Relaxed structures: Hf3Lu on amorphous HfO2

The learned potential PET-MAD made the oxide and the electrode by melting and quenching. DFT then relaxed the atoms toward forces of 0.1 eV/Å.

A periodic stack of oxide and electrode (Hf80Lu12O84), relaxed in r2SCAN:
176
Lattice="10.5 0 0 0 10.5 0 0 0 26.0242" pbc="T T T"
Hf 9.047 0.757 0.006
Hf 0.533 3.661 0.02
Hf 4.167 5.445 0.006
Hf 2.05 0.513 0.145
Hf 5.674 0.329 0.257
O 0.273 9.592 0.268
O 9.1 2.88 0.414
Hf 7.378 7.188 0.354
O 7.507 9.721 0.779
O 1.684 2.344 1.116
O 6.338 5.318 1.074
O 1.757 7.555 1.393
O 4.22 6.878 1.468
O 0.93 4.777 1.629
O 5.005 9.494 1.634
O 3.814 4.421 1.729
O 9.671 0.721 1.911
O 6.191 1.365 1.998
O 2.198 10.166 1.966
O 9.808 7.382 2.216
O 6.966 7.51 2.367
Hf 3.42 8.446 2.429
Hf 0.198 9.365 2.387
Hf 2.289 3.501 2.714
Hf 5.439 5.848 2.849
Hf 0.884 6.295 2.932
Hf 6.81 9.701 2.918
O 8.794 9.2 3.315
Hf 9.318 1.855 3.638
Hf 5.147 2.002 3.628
O 5.568 3.983 3.643
O 1.652 8.112 3.743
O 0.566 2.953 3.763
O 3.154 2.095 3.911
Hf 8.511 7.203 3.939
O 4.527 7.458 3.895
O 2.263 5.142 4.023
O 0.255 0.064 4.148
O 9.849 5.609 4.076
O 5.266 10.498 4.092
O 8.328 3.447 4.195
O 7.775 0.653 4.311
O 6.849 6.056 4.534
O 7.049 8.644 4.964
O 9.846 7.983 5.29
Hf 1.514 1.369 5.404
Hf 9.168 9.888 5.441
O 5.911 2.217 5.503
Hf 10.18 4.075 5.471
Hf 6.724 4.16 5.502
O 9.946 1.845 5.656
O 2.537 10.132 5.71
Hf 5.362 7.406 5.836
Hf 1.41 8.454 5.87
Hf 6.198 0.198 5.952
O 4.846 5.274 5.984
O 1.667 3.301 6.216
Hf 2.761 5.104 6.182
O 3.051 7.222 6.242
O 0.714 5.673 6.392
O 8.525 4.378 6.55
O 5.005 9.208 6.611
O 0.181 9.864 6.795
O 7.915 10.406 6.932
Lu 3.499 10.404 7.701
Hf 5.171 5.193 8.173
Hf 2.256 2.812 8.302
Hf 0.426 5.825 8.411
Hf 2.96 7.464 8.426
Hf 7.965 4.401 8.522
Hf 5.449 2.383 8.62
Lu 0.499 9.498 8.867
Hf 7.561 10.455 8.932
Hf 5.829 7.933 9.36
Hf 9.853 1.996 9.688
Hf 2.869 5.121 10.024
Hf 8.591 7.243 9.98
Hf 5.116 0.237 10.482
Hf 9.676 4.662 10.938
Hf 6.254 5.541 11.034
Hf 7.311 2.179 11.137
Hf 3.535 8.552 11.132
Lu 1.934 1.073 11.162
Hf 0.942 7.1 11.193
Hf 9.161 10.118 11.354
Hf 4.475 3.083 11.611
Hf 6.389 8.579 12.414
Hf 1.563 4.034 12.509
Hf 9.683 2.225 12.87
Lu 3.804 6.091 13.02
Lu 8.871 6.719 13.095
Hf 4.344 0.248 13.397
Lu 1.594 9.157 13.497
Hf 7.118 4.125 13.562
Hf 6.981 1.383 14.191
Lu 9.149 9.752 14.285
Hf 1.78 1.659 14.355
Hf 4.445 3.174 14.677
Hf 1.14 6.405 14.846
Hf 6.058 6.254 15.287
Lu 9.65 4.014 15.559
Hf 3.681 8.213 15.619
Hf 6.367 9.247 15.698
Hf 8.91 7.293 16.08
Hf 3.685 0.622 16.318
Hf 2.12 3.734 16.372
Hf 0.941 9.046 16.699
Lu 6.616 3.208 16.991
Hf 8.653 10.355 17.189
Hf 0.705 1.496 17.311
Hf 0.632 6.039 17.663
Lu 3.814 5.701 17.898
Lu 6.634 7.35 18.198
O 5.975 2.412 18.886
Hf 3.973 2.211 18.959
Lu 3.838 9.095 18.956
O 0.272 1.772 19.328
O 8.536 10.381 19.309
Hf 6.589 0.517 19.537
Hf 1.3 3.545 19.697
O 3.418 4.383 19.7
O 0.374 5.42 19.664
O 4.684 6.87 19.66
O 6.041 9.023 19.769
Hf 10.485 10.241 19.793
O 7.66 6.787 19.978
O 4.435 0.473 20.202
O 2.034 9.402 20.322
O 2.601 2.125 20.443
Hf 9.412 6.231 20.755
O 7.047 1.477 21.244
Hf 4.235 5.501 21.184
O 10.071 8.448 21.156
O 6.012 4.72 21.339
Hf 6.557 7.781 21.316
O 8.835 4.483 21.457
Hf 2.797 0.505 21.562
O 0.652 0.531 21.731
O 1.058 3.627 21.911
O 2.479 6.414 21.854
Hf 1.532 8.138 21.892
Hf 7.286 3.421 22.026
O 7.416 9.412 22.186
O 8.133 6.926 22.511
O 5.063 7.235 22.489
O 0.094 6.316 22.553
O 3.174 9.191 22.626
O 3.613 4.318 22.823
O 8.752 1.988 22.977
Hf 0.252 2.079 23.013
Hf 7.117 0.665 23.237
O 5.69 2.192 23.206
Hf 9.151 8.654 23.16
O 2.539 1.566 23.302
Hf 1.705 5.061 23.308
O 0.67 8.655 23.652
O 7.592 4.263 23.925
Hf 9.148 5.659 23.983
Hf 4.009 2.76 24.097
O 10.429 3.927 24.073
Hf 4.373 8.322 24.111
O 8.739 10.271 24.238
O 5.655 9.936 24.367
O 3.042 6.745 24.713
O 8.788 7.612 24.861
O 0.417 1.487 25.071
O 2.496 4.073 25.106
O 0.556 5.994 25.064
O 5.25 3.896 25.313
O 5.715 7.154 25.297
O 7.153 1.573 25.402
O 2.899 9.246 25.39
Hf 1.296 7.856 25.48
O 3.935 1.321 25.76
Hf 7.267 3.798 25.846
O 8.477 5.45 25.954

A periodic stack of oxide and electrode (Hf80Lu12O84), relaxed in r2SCAN:
176
Lattice="10.5 0 0 0 10.5 0 0 0 25.4778" pbc="T T T"
Hf 7.831 6.684 0.015
Hf 2.856 10.439 0.084
O 6.633 8.796 0.181
Hf 7.705 0.001 0.443
O 1.013 0.898 0.36
Hf 5.308 2.91 0.474
O 9.326 8.02 0.523
O 4.472 1.009 0.816
O 7.094 1.845 0.83
O 1.022 5.525 1.224
Hf 2.479 7.213 1.169
O 3.817 8.825 1.2
O 9.469 2.886 1.792
O 6.887 6.724 1.81
O 9.237 10.35 1.794
O 3.835 3.172 1.92
O 6.167 3.998 2.011
Hf 5.558 8.237 1.985
O 4.129 6.393 2.067
Hf 0.285 1.209 2.201
O 6.665 9.883 2.338
O 2.284 0.417 2.434
O 1.431 8.33 2.474
O 9.3 6.409 2.638
Hf 9.882 8.408 2.61
Hf 10.286 4.577 2.682
Hf 7.604 2.735 2.752
Hf 4.053 1.322 2.916
Hf 4.387 4.703 3.139
O 0.968 2.861 3.29
O 6.066 1.547 3.489
O 8.384 4.341 3.747
Hf 7.405 6.268 3.776
O 0.138 10.312 3.771
O 5.836 7.896 4.012
O 8.402 8.573 4.019
O 8.603 1.465 4.14
O 2.679 5.08 4.094
Hf 7.283 10.413 4.226
Hf 1.945 9.515 4.314
O 3.912 10.226 4.319
O 3.688 2.63 4.473
O 5.813 5.091 4.492
O 0.338 7.71 4.499
O 0.315 4.929 4.636
Hf 1.829 3.296 5.101
O 2.982 7.834 5.09
O 1.839 1.1 5.329
Hf 1.651 6.363 5.38
O 8.339 6.469 5.492
Hf 10.229 0.867 5.648
Hf 4.89 8.451 5.808
O 5.967 10.324 5.777
Hf 9.405 8.178 5.962
O 8.574 10.136 6.023
O 10.399 2.866 6.144
Hf 4.002 1.034 6.158
Hf 9.282 4.75 6.151
O 0.637 9.472 6.192
O 2.37 4.806 6.609
O 5.09 2.645 6.656
O 7.473 4.079 6.666
Hf 5.556 4.648 6.742
O 5.423 6.711 6.652
O 0.071 6.464 6.786
O 3.507 9.638 6.948
Hf 7.193 10.117 7.686
Lu 1.229 9.718 8.269
Hf 0.048 2.41 8.373
Hf 6.477 7.26 8.445
Hf 5.51 2.072 8.62
Hf 2.375 4.724 8.66
Hf 7.867 4.193 8.786
Hf 9.781 6.302 8.762
Hf 4.413 9.876 8.808
Hf 2.767 1.894 9.595
Hf 5.319 4.58 10.054
Hf 8.073 1.429 10.182
Hf 9.09 8.979 10.162
Hf 3.844 7.061 10.336
Hf 1.027 7.233 10.732
Hf 10.143 3.876 10.849
Hf 0.34 0.923 11.064
Hf 7.87 6.318 11.113
Hf 6.213 9.032 11.075
Hf 2.814 9.664 11.364
Hf 5.165 1.365 11.689
Lu 2.686 4.407 11.85
Hf 7.382 3.503 12.357
Hf 5.459 6.361 12.85
Hf 7.824 0.379 12.859
Hf 0.148 9.203 13.082
Lu 9.88 5.735 13.287
Hf 2.563 7.251 13.31
Lu 2.384 1.302 13.532
Hf 9.982 2.411 13.731
Hf 7.836 8.101 13.807
Hf 4.879 9.437 13.787
Lu 4.685 3.525 14.382
Hf 1.652 4.518 14.84
Hf 7.381 2.005 15.308
Lu 7.221 5.46 15.462
Hf 2.175 9.374 15.509
Hf 9.555 10.3 15.591
Hf 4.357 6.593 15.674
Hf 10.414 7.334 15.818
Hf 9.671 4.067 16.177
Lu 4.488 0.85 16.608
Lu 6.579 9.004 16.654
Lu 1.167 1.991 16.921
Lu 5.662 3.577 17.553
Lu 1.853 5.703 17.857
Hf 3.738 8.477 18.044
Hf 0.837 9.453 17.998
Hf 8.313 1.193 18.209
O 9.811 2.801 18.173
Hf 6.041 6.463 18.363
O 4.649 1.924 18.747
Lu 8.849 7.994 18.698
Hf 8.502 4.399 18.848
O 7.663 9.858 18.819
O 1.849 2.437 18.951
O 7.169 2.906 19.175
O 5.139 4.625 19.606
Hf 3.106 0.992 19.688
O 7.725 6.003 19.814
O 3.995 9.696 19.751
O 1.23 0.093 19.94
O 4.906 7.383 19.891
Hf 5.991 9.282 19.933
O 2.081 5.433 19.978
Hf 0.219 2.371 20.143
O 10.178 4.323 20.221
O 9.046 1.328 20.406
Hf 5.549 2.777 20.633
Hf 3.898 5.863 20.676
O 6.305 0.662 20.842
O 9.691 7.424 20.821
Hf 0.357 9.152 21.057
O 3.78 1.894 21.351
Hf 0.542 5.835 21.378
O 1.768 7.679 21.442
Hf 7.881 6.819 21.699
O 6.52 8.419 21.775
O 1.067 2.142 21.986
O 4.318 4.224 21.985
Hf 7.891 0.857 22.119
O 6.911 2.788 22.127
O 9.209 9.716 22.155
O 9.219 5.287 22.345
O 6.669 5.433 22.492
O 4.102 6.832 22.55
O 1.718 4.837 22.688
Hf 2.788 2.96 22.896
O 1.053 9.687 23.051
O 9.078 2.227 23.276
Hf 8.045 3.998 23.366
Hf 2.468 7.89 23.385
O 0.458 6.96 23.518
Hf 4.972 5.287 23.694
O 8.198 7.677 23.684
Hf 5.879 8.73 23.718
O 6.853 0.031 23.799
Hf 0.409 1.348 23.896
O 2.628 1.239 23.971
O 3.95 9.25 23.967
Hf 9.962 8.722 24.121
O 0.928 3.244 24.466
O 3.999 3.639 24.509
O 9.387 0.06 24.686
O 6.512 4.176 24.729
Hf 0.759 5.191 24.653
O 5.863 6.82 24.653
O 2.717 6.3 24.783
O 9.122 5.166 24.991
O 1.633 8.642 25.254

A periodic stack of oxide and electrode (Hf80Lu12O84), relaxed in r2SCAN:
176
Lattice="10.5 0 0 0 10.5 0 0 0 24.9949" pbc="T T T"
O 9.35 0.371 0.094
Hf 2.859 9.889 0.15
O 6.625 0.616 0.182
Hf 0.971 4.038 0.155
O 1.399 0.847 0.503
O 2.31 5.674 0.727
Hf 6.154 9.214 0.815
O 9.78 8.189 0.883
O 10.149 5.615 0.963
O 4.84 5.38 1.182
O 7.655 5.25 1.252
O 2.764 3.25 1.402
Hf 1.087 7.299 1.423
O 7.393 7.65 1.368
O 8.197 2.465 1.459
O 4.998 2.344 1.673
Hf 10.211 1.262 1.767
O 4.241 10.356 1.753
O 0.095 3.276 1.859
O 1.986 9.144 1.902
O 5.005 7.907 2.067
Hf 6.663 1.414 2.162
Hf 8.895 4.226 2.47
Hf 6.279 6.214 2.471
O 7.232 9.991 2.478
Hf 3.31 4.934 2.615
Hf 8.856 8.569 2.677
Hf 3.357 1.667 2.805
O 2.56 6.894 3.004
O 10.023 10.197 3.069
O 10.441 7.364 3.218
Hf 3.536 8.794 3.22
O 1.328 1.553 3.254
O 1.595 4.653 3.596
O 7.18 4.67 3.676
O 9.22 2.305 3.751
O 4.827 5.638 3.903
O 7.712 7.347 3.899
O 6.389 1.986 4.035
O 3.864 3.183 3.966
O 3.406 0.184 4.262
O 9.723 4.937 4.3
Hf 0.462 3.196 4.675
Hf 1.139 6.385 4.659
O 4.836 8.511 4.739
Hf 0.936 10.497 4.684
O 1.718 8.697 4.819
Hf 5.661 3.857 4.969
Hf 8.056 1.541 5.365
Hf 8.367 6.139 5.355
O 9.701 0.182 5.73
O 1.484 1.708 5.782
O 6.848 10.431 5.777
O 2.715 6.667 5.885
Hf 4.701 6.884 5.921
O 6.497 5.762 6.049
Hf 4.846 10.211 5.962
O 7.134 3.166 6.115
O 1.402 4.326 6.078
O 10.236 6.899 6.103
O 9.677 2.789 6.361
O 4.288 4.499 6.427
O 4.674 1.737 6.504
Hf 2.996 2.858 6.721
Lu 1.964 8.315 7.147
Hf 10.397 1.126 7.55
Lu 7.595 9.552 7.601
Lu 8.16 3.479 7.91
Lu 0.734 4.576 8.091
Hf 9.595 7.179 8.123
Hf 6.779 6.353 8.167
Hf 4.006 5.339 8.389
Hf 5.181 1.45 8.637
Hf 4.761 8.61 8.717
Hf 2.457 0.383 9.3
Hf 2.98 3.236 9.743
Hf 8.058 1.22 9.906
Hf 10.289 9.582 9.907
Hf 1.511 7.045 9.975
Hf 6.058 3.897 10.269
Hf 8.992 5.209 10.342
Hf 0.248 2.184 10.467
Hf 7.396 8.01 10.607
Hf 4.6 6.283 11.258
Hf 5.775 0.051 11.391
Hf 3.292 9.004 11.487
Hf 1.654 4.836 12.031
Hf 3.631 1.901 12.259
Hf 10.093 7.294 12.294
Lu 0.939 0.127 12.546
Hf 7.293 5.783 12.643
Hf 8.377 10.1 12.555
Lu 6.841 2.568 12.977
Hf 9.557 3.801 13.002
Hf 5.599 8.158 13.416
Hf 2.691 7.171 13.685
Hf 4.239 4.61 13.789
Hf 1.723 2.653 14.353
Hf 3.344 10.134 14.461
Hf 6.601 0.103 14.847
Hf 0.425 5.698 14.844
Hf 8.302 8.023 14.763
Hf 9.444 1.479 15.021
Hf 0.427 9.096 15.132
Hf 4.586 2.195 15.215
Lu 7.495 4.718 15.481
Hf 1.328 0.847 16.892
Lu 2.436 7.496 16.941
Lu 5.845 8.203 16.862
Lu 2.954 4.218 16.959
Hf 8.836 9.927 17.041
Hf 10.097 3.741 17.077
Lu 7.225 2.121 17.277
Lu 9.646 6.95 17.405
O 4.032 7.913 18.403
O 1.403 3.504 18.471
O 4.465 4.118 18.495
O 6.576 6.48 18.608
O 1.001 7.431 18.625
O 9.702 5.106 18.777
O 6.167 9.395 18.817
O 9.108 8.829 18.874
O 1.277 0.541 18.952
O 6.897 2.747 19.333
Hf 4.529 6.047 19.328
Hf 7.667 4.835 19.351
Hf 1.252 5.535 19.382
Hf 0.641 9.191 19.577
Hf 7.423 8.11 19.808
Hf 4.354 9.368 19.881
O 4.13 0.924 20.018
O 9.502 1.9 20.021
Hf 4.901 2.868 20.021
Hf 0.851 2.279 20.074
O 3.004 5.507 20.486
O 8.335 6.487 20.605
O 2.405 8.952 20.645
O 5.761 4.797 20.677
O 5.363 7.671 20.728
O 0.696 4.146 21.024
O 0.677 6.708 21.141
O 8.309 4.081 21.2
Hf 7.899 2.103 21.257
O 3.292 2.978 21.318
O 10.318 9.239 21.389
O 7.478 9.074 21.588
O 1.329 1.377 21.804
O 5.915 2.388 21.778
O 4.663 9.865 21.926
Hf 9.705 5.554 21.977
Hf 3.403 0.996 22.123
Hf 2.4 4.663 22.305
Hf 1.342 8.208 22.538
Hf 5.827 8.373 22.634
O 8.782 0.878 22.672
Hf 6.462 4.413 22.732
O 2.851 6.655 22.847
Hf 9.001 9.328 23.065
O 2.198 10.098 23.188
O 9.8 7.427 23.279
O 0.656 5.094 23.409
O 8.192 5.385 23.445
O 5.761 6.51 23.41
O 4.261 4.597 23.496
Hf 0.453 0.944 23.641
O 2.285 3.159 23.854
O 3.994 1.164 24.08
O 7.317 8.64 24.121
Hf 8.006 2.009 24.336
O 10.01 2.725 24.346
O 6.287 3.249 24.406
Hf 3.974 6.509 24.493
O 4.601 8.637 24.455
O 1.994 8.052 24.683
Hf 4.248 2.993 24.837
Hf 8.627 6.637 24.988

A periodic stack of oxide and electrode (Hf80Lu12O84), relaxed in r2SCAN:
176
Lattice="10.5 0 0 0 10.5 0 0 0 24.8996" pbc="T T T"
O 9.007 8.292 0.07
O 5.067 0.442 0.159
Hf 3.37 1.849 0.224
Hf 3.283 7.149 0.384
Hf 7.286 7.163 0.501
O 1.364 1.242 0.863
O 4.22 5.429 0.983
O 9.098 5.975 0.973
O 9.163 2.825 1.148
O 2.997 9.091 1.06
O 7.672 10.485 1.051
O 5.276 7.751 1.198
Hf 6.97 1.881 1.307
O 5.071 2.868 1.316
O 1.502 6.385 1.283
O 6.732 5.305 1.455
O 0.518 9.316 1.513
Hf 4.822 9.707 1.773
Hf 9.098 9.333 2.04
O 3.327 0.838 2.247
Hf 8.769 4.492 2.28
O 2.768 3.585 2.442
O 7.492 8.042 2.382
Hf 1.426 0.144 2.779
O 5.784 0.871 2.797
O 7.38 3.057 2.876
Hf 5.328 5.732 2.876
Hf 1.912 5.308 2.953
O 3.509 6.63 3.109
Hf 4.27 2.411 3.161
O 9.782 0.28 3.343
O 0.06 4.517 3.33
O 9.585 8.025 3.668
O 4.607 9.302 3.73
O 7.664 5.427 3.866
O 5.14 4.086 4.134
O 1.481 1.576 4.224
Hf 7.638 7.432 4.336
O 5.606 7.028 4.447
O 1.809 9.394 4.46
O 1.614 6.83 4.73
Hf 3.578 7.876 4.799
O 6.94 1.558 5.026
O 9.164 2.857 5.012
Hf 7.152 3.624 5.012
O 2.471 4.466 4.985
O 7.424 9.456 4.957
Hf 5.617 0.023 5.111
O 4.179 1.624 5.09
Hf 0.734 3.198 5.061
Hf 8.798 0.797 5.175
Hf 0.183 8.207 5.297
Lu 2.415 0.582 6.039
O 8.784 7.232 6.029
O 3.997 9.554 6.094
Hf 4.056 3.558 6.226
O 9.882 9.812 6.226
O 0.184 4.536 6.649
O 8.008 4.692 6.622
Hf 1.826 5.766 6.59
O 3.524 7.064 6.702
O 0.504 7.303 7.179
Lu 7.77 8.831 7.224
Hf 9.185 2.948 7.306
Hf 9.269 5.939 7.711
Hf 6.458 4.229 7.973
Hf 4.598 8.814 7.96
Hf 10.181 0.305 8.113
Lu 1.694 2.94 8.359
Hf 3.91 5.657 8.509
Lu 7.012 1.107 8.585
Hf 0.73 8.006 9.192
Hf 2.651 0.115 9.543
Hf 6.379 6.798 9.625
Hf 4.501 2.527 9.7
Hf 9.785 2.663 10.159
Hf 8.293 8.989 10.3
Hf 1.473 5.343 10.448
Hf 3.317 7.836 10.715
Hf 7.082 3.703 10.775
Hf 9.101 6.073 10.862
Hf 5.436 9.972 10.918
Hf 0.236 10.37 11.15
Hf 2.11 2.388 11.68
Lu 4.321 4.914 11.7
Hf 7.892 0.97 11.959
Hf 6.779 7.32 12.445
Hf 0.687 7.614 12.466
Hf 2.759 10.113 12.715
Hf 5.085 2.051 12.757
Lu 9.494 3.583 12.904
Hf 1.673 4.785 13.584
Hf 6.787 4.547 13.75
Hf 3.631 7.259 13.694
Hf 0.203 0.907 13.832
Hf 8.643 9.271 13.957
Hf 5.568 9.798 14.119
Lu 9.241 6.284 14.758
Hf 4.286 4.378 14.875
Hf 2.754 1.509 14.993
Hf 6.063 7.043 15.238
Lu 7.683 1.594 15.275
Lu 1.162 8.898 15.406
Lu 0.084 3.121 16.248
Lu 2.049 5.989 16.372
Hf 4.03 8.872 16.591
Hf 5.096 1.327 16.935
Hf 6.903 9.289 16.901
O 9.031 1.833 17.084
Lu 6.471 4.43 17.159
Hf 3.097 3.425 17.321
Hf 9.708 10.355 17.318
O 0.491 8.777 17.615
Hf 1.97 0.969 18.065
O 2.026 6.191 18.573
O 3.928 8.284 18.592
Hf 7.672 1.788 18.681
O 7.883 3.808 18.677
O 6.12 5.779 18.845
O 6.58 9.055 18.921
Hf 4.18 6.282 19.03
Hf 0.344 7.289 19.04
O 5.756 1.08 19.11
O 8.91 0.019 19.224
O 3.53 4.305 19.312
O 8.816 7.456 19.258
O 3.317 0.609 19.544
Hf 1.405 4.114 19.649
O 10.134 5.373 19.802
Hf 7.997 5.529 19.812
Hf 4.801 9.753 19.775
O 0.965 0.578 20
Hf 4.431 2.478 19.973
Hf 7.825 8.765 20.427
O 7.951 1.725 20.741
O 0.097 2.997 20.7
O 1.026 7.955 20.682
O 4.086 6.759 20.986
Hf 9.874 1.051 21.106
O 5.745 3.359 21.131
O 7.209 6.924 21.14
O 2.76 2.742 21.268
O 5.908 9.042 21.432
Hf 2.444 0.624 21.483
O 8.121 4.453 21.545
O 1.689 5.182 21.467
O 3.218 9.254 21.488
O 4.621 0.855 21.57
O 8.871 9.762 21.9
Hf 2.336 7.394 22.049
Hf 10.031 4.555 22.079
Hf 7.162 2.652 22.313
Hf 5.68 6.994 22.473
O 0.753 0.533 22.613
O 9.979 6.476 22.647
O 9.321 2.444 22.834
Hf 2.937 4.175 22.825
O 4.646 5.283 23.011
O 6.811 0.705 23.129
Hf 4.981 10.086 23.088
O 4.097 7.985 23.492
O 3.002 0.348 23.691
O 4.363 2.978 23.784
O 2.268 5.975 23.756
O 1.306 8.188 23.795
O 6.624 8.554 23.839
Hf 8.19 9.913 23.805
O 6.788 5.957 23.87
O 1.909 2.975 24.096
O 10.402 4.455 24.094
O 7.016 3.042 24.425
Hf 0.098 6.473 24.515
Hf 1.201 10.025 24.487
O 9.802 0.361 24.575
Hf 10.419 2.421 24.568
Hf 5.564 4.448 24.682

A periodic stack of oxide and electrode (Hf80Lu12O84), relaxed in r2SCAN:
176
Lattice="10.5 0 0 0 10.5 0 0 0 25.3583" pbc="T T T"
O 4.257 3.979 0.012
Hf 2.541 5.051 0.16
Hf 5.024 10.44 0.202
Hf 1.535 1.492 0.281
Hf 6.335 4.269 0.29
Hf 0.166 8.866 0.615
O 10.124 2.359 0.665
O 8.127 5.384 0.814
Hf 8.15 1.477 0.87
O 0.524 4.824 1.188
O 1.614 10.168 1.209
O 6.262 2.472 1.302
O 9.335 10.301 1.377
O 9.265 7.667 1.481
O 6.8 10.485 1.819
O 6.894 7.618 1.879
O 1.302 7.797 1.92
O 2.894 5.621 2.011
O 4.28 9.659 1.978
O 1.693 2.337 2.144
O 6.013 4.905 2.236
O 8.449 2.676 2.542
Hf 10.357 3.331 2.617
Hf 7.681 5.932 2.706
Hf 8.276 9.089 2.67
Hf 2.542 9.177 2.908
O 4.511 1.655 3.013
Hf 1.333 6.056 3.097
Hf 6.089 3.124 3.268
O 9.704 5.271 3.305
Hf 5.542 10.475 3.545
O 1.936 0.306 3.847
Hf 2.832 2.419 3.811
O 1.558 4.051 3.923
O 9.753 9.607 4.112
O 8.267 7.309 4.205
O 2.03 7.629 4.281
O 7.094 9.507 4.309
O 7.456 4.513 4.436
O 6.673 1.596 4.48
O 4.447 3.654 4.497
O 4.28 9.269 4.587
O 10.096 2.474 4.694
Hf 0.384 0.538 5.189
Hf 9.042 5.772 5.283
O 0.579 5.764 5.365
O 2.027 1.989 5.655
Hf 8.06 2.467 5.739
O 5.306 6.337 5.791
Hf 8.457 9.047 5.806
O 8.926 0.55 6.088
Hf 0.857 3.745 6.149
Hf 4.794 8.188 6.239
Hf 4.84 4.532 6.314
Hf 1.232 7.503 6.264
O 0.785 9.49 6.414
O 9.187 4.203 6.529
O 2.807 4.327 6.626
O 9.492 7.358 6.587
O 6.389 3.272 6.748
O 6.749 8.501 6.741
O 3.065 7.465 6.981
Hf 2.966 1.883 7.546
Hf 8.896 0.88 8.24
Hf 6.113 2.041 8.524
Hf 8.725 3.842 8.526
Hf 1.165 9.935 8.507
Hf 6.851 9.334 8.619
Hf 2.509 4.587 8.746
Lu 9.788 7.227 8.848
Lu 2.726 7.532 9.143
Hf 4.141 10.27 9.14
Hf 0.714 2.202 9.39
Hf 5.406 4.576 9.955
Hf 3.421 2.439 10.613
Hf 5.489 7.458 10.602
Hf 9.327 9.866 10.757
Hf 0.234 4.6 10.93
Hf 8.332 2.49 11.041
Hf 8.116 5.648 10.984
Hf 6.113 10.465 11.346
Hf 3.127 5.553 11.797
Lu 2.468 10.032 11.761
Hf 0.358 7.472 11.941
Hf 5.654 2.707 12.487
Hf 7.667 8.137 12.56
Lu 0.519 1.836 12.717
Hf 5.9 5.637 12.984
Hf 4.528 8.172 13.244
Hf 7.472 1.034 13.835
Lu 8.413 4.072 13.772
Hf 3.112 3.11 13.934
Hf 9.794 9.702 13.885
Lu 0.937 5.19 14.05
Hf 4.446 0.462 14.437
Hf 2.019 8.508 14.535
Hf 9.24 7.021 14.817
Hf 3.677 5.797 15.172
Hf 5.724 3.418 15.36
Hf 6.9 8.949 15.365
Hf 9.748 1.988 15.678
Hf 6.718 6.027 15.896
Hf 1.775 0.645 16.023
Hf 1.795 3.699 16.698
Lu 4.236 8.731 17.02
Lu 9.695 9.598 17.125
Lu 7.098 1.133 17.235
Lu 9.404 4.855 17.202
Lu 1.35 7.027 17.203
Hf 3.942 1.816 17.366
O 7.395 5.66 18.008
Lu 4.283 5.197 18.24
Hf 7.158 7.722 18.334
Hf 10.239 1.928 18.574
O 10.48 6.344 18.835
O 5.074 7.194 18.764
O 8.928 8.488 18.934
O 1.789 8.267 19.06
O 9.425 3.856 19.329
Hf 2.187 10.292 19.313
O 6.813 1.169 19.373
O 0.115 10.162 19.393
O 3.873 1.424 19.451
Hf 7.38 4.263 19.649
Hf 0.952 4.704 19.58
O 5.319 3.991 19.798
O 6.58 9.061 19.893
O 4.024 9.466 19.887
Hf 0.075 8.012 20.083
Hf 8.423 10.345 20.069
O 2.923 5.286 20.286
Hf 5.388 0.413 20.586
Hf 3.615 3.184 20.569
O 7.278 6.055 20.589
Hf 5.002 7.886 20.669
O 9.578 1.422 20.777
O 1.437 3.052 20.835
O 2.063 0.368 21.409
O 0.673 6.253 21.387
O 7.639 3.696 21.578
O 8.827 8.934 21.564
O 7.231 0.628 21.799
O 4.621 1.834 21.863
O 0.706 8.639 21.946
Hf 0.542 1.724 22.018
O 5.04 6.272 22.084
O 3.275 7.896 22.075
O 5.547 9.226 22.205
Hf 2.656 5.877 22.289
O 3.353 3.979 22.536
Hf 6.968 5.505 22.502
Hf 2.16 9.499 22.993
Hf 7.643 2.26 23.091
O 9.786 2.861 23.144
O 7.111 7.471 23.112
Hf 7.588 9.512 23.072
Hf 10.35 7.167 23.156
O 6.098 3.778 23.509
O 8.85 5.69 23.65
Hf 4.931 7.676 23.726
O 1.049 0.585 23.805
Hf 4.346 2.647 23.787
O 0.979 5.596 23.885
O 8.356 0.615 24.2
O 5.904 1.296 24.23
O 3.392 6.374 24.232
O 1.177 8.215 24.335
O 9.136 8.43 24.354
O 3.804 9.312 24.354
O 1.656 3.316 24.686
Hf 10.057 4.128 24.715
O 6.021 6.146 24.782
O 8.04 3.197 24.939
O 6.328 8.949 24.872
O 3.515 1.328 25.145
Hf 7.696 7.255 25.305
